Relaxed structures: Pm-3m CoAl(100) on R-3c GaF3(11-20)

9 cells of CoAl(100) on 2 of GaF3(11-20), with [010] along [1-100]; the film is strained by +4.0% and −1.0% in the plane and −0.8% along its normal. The learned potential PET-MAD placed the film on the substrate, for up to three pairs of terminations. DFT then relaxed up to 6 Å on each side of the interface, with the rest of the substrate held and the rest of the film rigid, and the same atoms of each slab alone.

The interface (45 Al, 45 Co, 96 F and 32 Ga atoms), relaxed in r2SCAN+rVV10:
218
Lattice="-4.4803 7.0631 0 -5.9298 -7.0631 0 0 0 48" pbc="T T F"
F -7.124 -0.737 7.268
F -1.919 -0.737 7.268
F -3.919 -2.847 7.394
F -3.194 4.216 7.394
F -7.596 1.771 8.098
F -2.391 1.771 8.098
Ga -3.019 -3.491 8.721
Ga -7.773 -0.026 8.7
Ga -2.568 -0.026 8.7
Ga -2.295 3.572 8.721
F -6.55 -3.912 9.444
F -9.434 0.397 9.44
F -4.229 0.397 9.44
F -5.825 3.151 9.444
F -7.974 -1.762 9.518
F -2.769 -1.762 9.518
F -4.016 -4.039 10.203
F -6.746 0.489 10.17
F -1.541 0.489 10.17
F -3.291 3.024 10.203
F -5.374 -1.769 10.429
F -4.649 5.294 10.429
Ga -5.597 -3.524 11.058
Ga -10.38 -0.011 11.06
Ga -5.175 -0.011 11.06
Ga -4.872 3.539 11.058
F -5.766 -5.298 11.673
F -5.041 1.766 11.673
F -8.784 -0.455 11.938
F -3.579 -0.455 11.938
F -7.181 -3.071 11.951
F -6.456 3.992 11.951
F -4.571 -3.073 12.595
F -6.204 -0.471 12.592
F -0.999 -0.471 12.592
F -3.847 3.99 12.595
F -7.626 1.767 12.847
F -2.421 1.767 12.847
Ga -2.965 -3.532 13.492
Ga -7.808 0 13.492
Ga -2.603 0 13.492
Ga -2.24 3.532 13.492
F -7.989 -1.766 14.149
F -2.784 -1.766 14.149
F -6.564 -4.012 14.37
F -9.414 0.481 14.37
F -4.209 0.481 14.37
F -5.839 3.051 14.37
F -3.961 -4.012 15.028
F -6.811 0.481 15.028
F -1.606 0.481 15.028
F -3.237 3.051 15.028
F -5.386 -1.766 15.249
F -4.662 5.297 15.249
Ga -5.567 -3.532 15.906
Ga -5.205 0 15.906
Ga 0 0 15.906
Ga -4.843 3.532 15.906
F -5.749 -5.297 16.564
F -5.024 1.766 16.564
F -7.174 -3.051 16.785
F -8.804 -0.481 16.785
F -3.599 -0.481 16.785
F -6.449 4.012 16.785
F -4.571 -3.051 17.442
F -6.201 -0.481 17.442
F -0.996 -0.481 17.442
F -3.846 4.012 17.442
F -7.626 1.766 17.663
F -2.421 1.766 17.663
Ga -2.965 -3.532 18.321
Ga -7.808 0 18.321
Ga -2.603 0 18.321
Ga -2.24 3.532 18.321
F -7.989 -1.766 18.978
F -2.784 -1.766 18.978
F -6.564 -4.012 19.2
F -9.414 0.481 19.2
F -4.209 0.481 19.2
F -5.839 3.051 19.2
F -3.961 -4.012 19.857
F -6.811 0.481 19.857
F -1.606 0.481 19.857
F -3.237 3.051 19.857
F -5.386 -1.766 20.078
F -4.662 5.297 20.078
Ga -5.567 -3.532 20.735
Ga -5.205 0 20.735
Ga 0 0 20.735
Ga -4.843 3.532 20.735
F -5.742 -5.306 21.383
F -5.021 1.76 21.382
F -8.83 -0.502 21.621
F -3.61 -0.496 21.594
F -7.123 -3.052 21.664
F -6.402 3.983 21.668
F -0.994 -0.493 22.245
F -3.778 3.997 22.233
F -4.519 -3.106 22.261
F -6.255 -0.429 22.283
F -2.388 1.748 22.452
F -7.638 1.762 22.502
Ga -7.934 0.025 23.145
Ga -2.601 -0.011 23.093
Ga -8.125 -3.561 23.156
Ga -7.371 3.51 23.213
F -7.943 -1.758 23.824
F -2.818 -1.753 23.767
F -4.237 0.463 24.026
F -6.597 -4.063 24.185
F -9.444 0.454 24.197
F -5.822 3.13 24.224
F -1.691 0.442 24.639
F -6.865 0.595 24.619
F -3.25 2.971 24.581
F -4.667 5.315 24.644
F -3.916 -4.107 24.681
F -5.259 -1.952 24.684
Ga -5.424 -0.269 25.222
Ga -5.446 -3.661 25.685
Ga -0.218 -0.158 25.68
Ga -4.557 3.738 25.712
F -2.999 -2.058 26.583
F -6.686 -1.039 26.567
F -4.407 0.33 26.619
F -8.548 1.056 26.622
F -1.996 1.984 26.64
F -6.045 2.398 26.627
Al -0.531 -0.461 28.239
Al -3.642 4.186 28.186
Al -5.515 -3.636 28.27
Al -3.02 -2.062 28.284
Al -6.978 -1.262 28.311
Al -8.499 1.091 28.321
Al -2.049 1.874 28.318
Al -6.041 2.616 28.346
Al -4.498 0.307 28.416
Co -7.51 -3.218 29.641
Co -8.984 -0.902 29.64
Co -5.996 -5.583 29.683
Co -3.531 -4.016 29.681
Co -5.008 -1.674 29.676
Co -2.518 -0.1 29.677
Co -6.512 0.676 29.7
Co -4.037 2.263 29.694
Co -5.54 4.618 29.671
Al -5.518 -3.631 31.098
Al -3.029 -2.059 31.108
Al -7.004 -1.279 31.106
Al -0.547 -0.488 31.093
Al -4.519 0.294 31.129
Al -8.5 1.073 31.107
Al -2.048 1.87 31.106
Al -6.021 2.652 31.117
Al -3.549 4.22 31.087
Co -5.997 -5.591 32.506
Co -3.525 -4.021 32.504
Co -7.493 -3.235 32.501
Co -5.017 -1.672 32.503
Co -8.986 -0.888 32.501
Co -2.536 -0.099 32.505
Co -6.514 0.684 32.508
Co -4.031 2.261 32.508
Co -5.526 4.614 32.505
Al -5.506 -3.63 33.897
Al -3.032 -2.06 33.897
Al -7 -1.275 33.897
Al -0.558 -0.491 33.897
Al -4.525 0.294 33.897
Al -8.493 1.079 33.897
Al -2.051 1.864 33.897
Al -6.019 2.648 33.897
Al -3.544 4.218 33.897
Co -5.997 -5.592 35.294
Co -3.522 -4.022 35.294
Co -7.49 -3.237 35.294
Co -5.016 -1.668 35.294
Co -8.984 -0.883 35.294
Co -2.541 -0.098 35.294
Co -6.509 0.686 35.294
Co -4.035 2.256 35.294
Co -5.528 4.611 35.294
Al -5.509 -3.63 36.682
Al -3.035 -2.06 36.682
Al -7.003 -1.276 36.682
Al -0.56 -0.491 36.682
Al -4.528 0.294 36.682
Al -8.496 1.079 36.682
Al -2.054 1.863 36.682
Al -6.022 2.648 36.682
Al -3.547 4.218 36.682
Co -5.998 -5.591 38.056
Co -3.523 -4.022 38.056
Co -7.491 -3.237 38.056
Co -5.017 -1.667 38.056
Co -8.985 -0.883 38.056
Co -2.542 -0.098 38.056
Co -6.51 0.687 38.056
Co -4.036 2.256 38.056
Co -5.529 4.611 38.056
Al -5.51 -3.63 39.489
Al -3.036 -2.061 39.489
Al -7.004 -1.276 39.489
Al -0.562 -0.491 39.489
Al -4.53 0.294 39.489
Al -8.497 1.078 39.489
Al -2.055 1.863 39.489
Al -6.023 2.648 39.489
Al -3.549 4.218 39.489
Co -6 -5.592 40.723
Co -3.526 -4.023 40.723
Co -7.493 -3.238 40.723
Co -5.019 -1.668 40.723
Co -8.987 -0.884 40.723
Co -2.545 -0.099 40.723
Co -6.513 0.686 40.723
Co -4.038 2.256 40.723
Co -5.532 4.61 40.723

The strained slab of Pm-3m CoAl(100) alone (45 Al and 45 Co atoms), relaxed in r2SCAN+rVV10:
90
Lattice="-4.4803 7.0631 0 -5.9298 -7.0631 0 0 0 25.6" pbc="T T F"
Al -5.483 -3.657 6.626
Al -3.009 -2.087 6.626
Al -6.976 -1.303 6.627
Al -0.534 -0.518 6.626
Al -4.502 0.267 6.627
Al -8.47 1.052 6.626
Al -2.027 1.836 6.626
Al -5.995 2.621 6.627
Al -3.521 4.191 6.627
Co -5.973 -5.619 7.903
Co -3.499 -4.05 7.903
Co -7.467 -3.265 7.903
Co -4.992 -1.695 7.903
Co -8.96 -0.91 7.903
Co -2.518 -0.126 7.903
Co -6.486 0.659 7.903
Co -4.011 2.229 7.903
Co -5.505 4.583 7.903
Al -5.483 -3.657 9.364
Al -3.008 -2.088 9.364
Al -6.976 -1.303 9.364
Al -0.534 -0.518 9.364
Al -4.502 0.267 9.364
Al -8.47 1.052 9.364
Al -2.027 1.836 9.364
Al -5.995 2.621 9.364
Al -3.521 4.191 9.364
Co -5.973 -5.619 10.745
Co -3.499 -4.05 10.745
Co -7.467 -3.265 10.745
Co -4.992 -1.695 10.745
Co -8.96 -0.911 10.745
Co -2.518 -0.126 10.745
Co -6.486 0.659 10.745
Co -4.011 2.229 10.745
Co -5.505 4.583 10.745
Al -5.483 -3.657 12.136
Al -3.008 -2.088 12.136
Al -6.976 -1.303 12.136
Al -0.534 -0.518 12.136
Al -4.502 0.267 12.136
Al -8.469 1.051 12.136
Al -2.027 1.836 12.136
Al -5.995 2.621 12.136
Al -3.521 4.191 12.136
Co -5.973 -5.619 13.533
Co -3.499 -4.05 13.533
Co -7.467 -3.265 13.533
Co -4.992 -1.695 13.533
Co -8.96 -0.911 13.533
Co -2.518 -0.126 13.533
Co -6.486 0.659 13.533
Co -4.011 2.229 13.533
Co -5.505 4.583 13.533
Al -5.485 -3.658 14.921
Al -3.011 -2.088 14.921
Al -6.979 -1.303 14.921
Al -0.536 -0.518 14.921
Al -4.504 0.266 14.921
Al -8.472 1.051 14.921
Al -2.03 1.836 14.921
Al -5.998 2.621 14.921
Al -3.523 4.19 14.921
Co -5.974 -5.619 16.295
Co -3.5 -4.049 16.295
Co -7.467 -3.265 16.295
Co -4.993 -1.695 16.295
Co -8.961 -0.91 16.295
Co -2.519 -0.125 16.295
Co -6.486 0.659 16.295
Co -4.012 2.229 16.295
Co -5.505 4.583 16.295
Al -5.487 -3.658 17.728
Al -3.012 -2.088 17.728
Al -6.98 -1.303 17.728
Al -0.538 -0.519 17.728
Al -4.506 0.266 17.728
Al -8.473 1.051 17.728
Al -2.031 1.836 17.728
Al -5.999 2.62 17.728
Al -3.525 4.19 17.728
Co -5.976 -5.62 18.962
Co -3.502 -4.05 18.962
Co -7.47 -3.266 18.962
Co -4.995 -1.696 18.962
Co -8.963 -0.911 18.962
Co -2.521 -0.126 18.962
Co -6.489 0.659 18.962
Co -4.014 2.228 18.962
Co -5.508 4.582 18.962

The interface (45 Al, 45 Co, 96 F and 32 Ga atoms), relaxed in r2SCAN+rVV10:
218
Lattice="-4.4803 7.0631 0 -5.9298 -7.0631 0 0 0 48" pbc="T T F"
F -7.124 -0.737 7.372
F -1.919 -0.737 7.372
F -3.919 -2.847 7.498
F -3.194 4.216 7.498
F -7.596 1.771 8.202
F -2.391 1.771 8.202
Ga -3.019 -3.491 8.825
Ga -7.773 -0.026 8.804
Ga -2.568 -0.026 8.804
Ga -2.295 3.572 8.825
F -6.55 -3.912 9.549
F -9.434 0.397 9.544
F -4.229 0.397 9.544
F -5.825 3.151 9.549
F -7.974 -1.762 9.622
F -2.769 -1.762 9.622
F -4.016 -4.039 10.307
F -6.746 0.489 10.275
F -1.541 0.489 10.275
F -3.291 3.024 10.307
F -5.374 -1.769 10.534
F -4.649 5.294 10.534
Ga -5.597 -3.524 11.162
Ga -10.38 -0.011 11.164
Ga -5.175 -0.011 11.164
Ga -4.872 3.539 11.162
F -5.766 -5.298 11.777
F -5.041 1.766 11.777
F -8.784 -0.455 12.042
F -3.579 -0.455 12.042
F -7.181 -3.071 12.055
F -6.456 3.992 12.055
F -4.571 -3.073 12.699
F -6.204 -0.471 12.696
F -0.999 -0.471 12.696
F -3.847 3.99 12.699
F -7.626 1.767 12.951
F -2.421 1.767 12.951
Ga -2.965 -3.532 13.596
Ga -7.808 0 13.596
Ga -2.603 0 13.596
Ga -2.24 3.532 13.596
F -7.989 -1.766 14.254
F -2.784 -1.766 14.254
F -6.564 -4.012 14.475
F -9.414 0.481 14.475
F -4.209 0.481 14.475
F -5.839 3.051 14.475
F -3.961 -4.012 15.132
F -6.811 0.481 15.132
F -1.606 0.481 15.132
F -3.237 3.051 15.132
F -5.386 -1.766 15.353
F -4.662 5.297 15.353
Ga -5.567 -3.532 16.011
Ga -5.205 0 16.011
Ga 0 0 16.011
Ga -4.843 3.532 16.011
F -5.749 -5.297 16.668
F -5.024 1.766 16.668
F -7.174 -3.051 16.889
F -8.804 -0.481 16.889
F -3.599 -0.481 16.889
F -6.449 4.012 16.889
F -4.571 -3.051 17.547
F -6.201 -0.481 17.547
F -0.996 -0.481 17.547
F -3.846 4.012 17.547
F -7.626 1.766 17.768
F -2.421 1.766 17.768
Ga -2.965 -3.532 18.425
Ga -7.808 0 18.425
Ga -2.603 0 18.425
Ga -2.24 3.532 18.425
F -7.989 -1.766 19.083
F -2.784 -1.766 19.083
F -6.564 -4.012 19.304
F -9.414 0.481 19.304
F -4.209 0.481 19.304
F -5.839 3.051 19.304
F -3.961 -4.012 19.961
F -6.811 0.481 19.961
F -1.606 0.481 19.961
F -3.237 3.051 19.961
F -5.386 -1.766 20.182
F -4.662 5.297 20.182
Ga -5.567 -3.532 20.84
Ga -5.205 0 20.84
Ga 0 0 20.84
Ga -4.843 3.532 20.84
F -5.761 -5.29 21.485
F -5.014 1.759 21.483
F -7.154 -3.048 21.711
F -3.62 -0.487 21.713
F -8.827 -0.468 21.772
F -6.432 3.997 21.764
F -4.608 -3.035 22.374
F -6.163 -0.497 22.376
F -1.062 -0.405 22.37
F -3.764 3.932 22.36
F -7.629 1.766 22.578
F -2.42 1.765 22.674
Ga -8.008 -3.543 23.291
Ga -3.061 -3.541 23.256
Ga -7.711 0.01 23.257
Ga -2.755 0.009 23.288
F -2.801 -1.794 23.895
F -7.975 -1.736 23.891
F -9.332 0.627 24.048
F -5.922 2.907 24.054
F -6.483 -3.998 24.242
F -4.277 0.447 24.257
F -4.66 5.3 24.412
F -1.669 0.399 24.796
F -3.169 3.139 24.801
F -3.941 -3.982 24.873
F -6.831 0.45 24.875
F -5.38 -1.768 25.022
Ga -4.833 3.645 25.279
Ga -4.487 6.956 25.279
Ga -5.327 -0.165 26.046
Ga -5.434 -3.364 26.053
F -5.956 -5.677 26.391
F -9.34 -1.031 26.427
F -4.819 2.151 26.392
F -5.91 4.568 26.427
F -7.351 -3.248 26.483
F -3.41 -0.278 26.481
Co -4.021 -4.038 28.218
Co -5.385 -1.757 28.191
Co -6.748 0.518 28.22
Co -6.275 -5.669 28.295
Co -7.775 -3.29 28.283
Co -9.324 -0.958 28.326
Co -2.993 -0.231 28.283
Co -4.495 2.148 28.296
Co -5.926 4.5 28.326
Al -0.941 -0.574 29.541
Al -8.8 1.006 29.539
Al -2.42 1.771 29.504
Al -6.449 2.537 29.54
Al -3.898 4.116 29.541
Al -5.872 -3.705 29.601
Al -3.431 -2.163 29.566
Al -7.339 -1.357 29.566
Al -4.896 0.185 29.603
Co -6.36 -5.683 30.974
Co -3.894 -4.117 31.014
Co -7.864 -3.329 30.988
Co -5.385 -1.76 31.024
Co -9.345 -0.967 30.979
Co -2.904 -0.191 30.988
Co -6.875 0.596 31.014
Co -4.408 2.163 30.974
Co -5.904 4.51 30.979
Al -5.885 -3.729 32.377
Al -3.391 -2.148 32.372
Al -7.378 -1.372 32.372
Al -0.923 -0.585 32.359
Al -4.884 0.208 32.377
Al -8.869 0.981 32.368
Al -2.42 1.771 32.355
Al -6.38 2.561 32.368
Al -3.916 4.128 32.359
Co -6.365 -5.684 33.772
Co -3.891 -4.115 33.772
Co -7.859 -3.33 33.772
Co -5.384 -1.76 33.772
Co -9.352 -0.976 33.772
Co -2.91 -0.191 33.772
Co -6.878 0.594 33.772
Co -4.403 2.164 33.772
Co -5.897 4.518 33.772
Al -5.875 -3.722 35.17
Al -3.401 -2.153 35.17
Al -7.368 -1.368 35.17
Al -0.926 -0.583 35.17
Al -4.894 0.202 35.17
Al -8.862 0.986 35.17
Al -2.42 1.771 35.17
Al -6.387 2.556 35.17
Al -3.913 4.126 35.17
Co -6.365 -5.684 36.557
Co -3.89 -4.115 36.557
Co -7.858 -3.33 36.557
Co -5.384 -1.76 36.557
Co -9.351 -0.976 36.557
Co -2.909 -0.191 36.557
Co -6.877 0.594 36.557
Co -4.403 2.164 36.557
Co -5.896 4.518 36.557
Al -5.876 -3.723 37.928
Al -3.402 -2.153 37.928
Al -7.37 -1.368 37.928
Al -0.927 -0.584 37.928
Al -4.895 0.201 37.928
Al -8.863 0.986 37.928
Al -2.421 1.771 37.928
Al -6.389 2.556 37.928
Al -3.914 4.125 37.928
Co -6.368 -5.685 39.372
Co -3.893 -4.116 39.372
Co -7.861 -3.331 39.372
Co -5.387 -1.761 39.372
Co -9.354 -0.977 39.372
Co -2.912 -0.192 39.372
Co -6.88 0.593 39.372
Co -4.406 2.163 39.372
Co -5.899 4.517 39.372
Al -5.88 -3.722 40.666
Al -3.406 -2.152 40.666
Al -7.373 -1.367 40.666
Al -0.931 -0.583 40.666
Al -4.899 0.202 40.666
Al -8.867 0.987 40.666
Al -2.425 1.772 40.666
Al -6.392 2.557 40.666
Al -3.918 4.126 40.666

The strained slab of Pm-3m CoAl(100) alone (45 Al and 45 Co atoms), relaxed in r2SCAN+rVV10:
90
Lattice="-4.4803 7.0631 0 -5.9298 -7.0631 0 0 0 25.6" pbc="T T F"
Co -6.375 -5.686 6.63
Co -3.902 -4.111 6.629
Co -7.867 -3.332 6.629
Co -5.393 -1.761 6.633
Co -9.364 -0.974 6.63
Co -2.919 -0.189 6.629
Co -6.883 0.59 6.629
Co -4.411 2.165 6.63
Co -5.902 4.516 6.63
Al -5.884 -3.723 7.872
Al -3.407 -2.153 7.872
Al -7.378 -1.368 7.872
Al -0.936 -0.583 7.873
Al -4.901 0.202 7.873
Al -8.869 0.986 7.87
Al -2.428 1.771 7.873
Al -6.397 2.556 7.871
Al -3.92 4.125 7.873
Co -6.373 -5.685 9.316
Co -3.899 -4.115 9.315
Co -7.867 -3.33 9.316
Co -5.393 -1.761 9.315
Co -9.36 -0.976 9.316
Co -2.918 -0.191 9.316
Co -6.886 0.594 9.315
Co -4.412 2.163 9.316
Co -5.905 4.517 9.316
Al -5.883 -3.723 10.688
Al -3.409 -2.153 10.688
Al -7.376 -1.368 10.688
Al -0.934 -0.584 10.689
Al -4.902 0.201 10.688
Al -8.87 0.986 10.688
Al -2.428 1.771 10.689
Al -6.396 2.555 10.688
Al -3.921 4.125 10.689
Co -6.373 -5.685 12.088
Co -3.899 -4.115 12.088
Co -7.867 -3.33 12.088
Co -5.392 -1.761 12.088
Co -9.36 -0.976 12.088
Co -2.918 -0.191 12.088
Co -6.886 0.594 12.088
Co -4.411 2.163 12.088
Co -5.905 4.518 12.088
Al -5.883 -3.723 13.485
Al -3.409 -2.153 13.485
Al -7.376 -1.368 13.485
Al -0.934 -0.584 13.485
Al -4.902 0.201 13.485
Al -8.87 0.986 13.485
Al -2.428 1.771 13.485
Al -6.395 2.556 13.485
Al -3.921 4.125 13.485
Co -6.373 -5.685 14.873
Co -3.898 -4.115 14.873
Co -7.866 -3.33 14.873
Co -5.392 -1.761 14.873
Co -9.36 -0.976 14.873
Co -2.917 -0.191 14.873
Co -6.885 0.594 14.873
Co -4.411 2.163 14.873
Co -5.904 4.518 14.873
Al -5.884 -3.723 16.244
Al -3.41 -2.154 16.244
Al -7.378 -1.369 16.244
Al -0.935 -0.584 16.244
Al -4.903 0.201 16.244
Al -8.871 0.986 16.244
Al -2.429 1.77 16.244
Al -6.397 2.555 16.244
Al -3.922 4.125 16.244
Co -6.376 -5.686 17.687
Co -3.901 -4.116 17.687
Co -7.869 -3.331 17.687
Co -5.395 -1.762 17.687
Co -9.362 -0.977 17.687
Co -2.92 -0.192 17.687
Co -6.888 0.593 17.687
Co -4.414 2.162 17.687
Co -5.907 4.517 17.687
Al -5.888 -3.722 18.982
Al -3.414 -2.153 18.982
Al -7.381 -1.368 18.982
Al -0.939 -0.583 18.982
Al -4.907 0.202 18.982
Al -8.875 0.987 18.982
Al -2.433 1.771 18.982
Al -6.4 2.556 18.982
Al -3.926 4.126 18.982
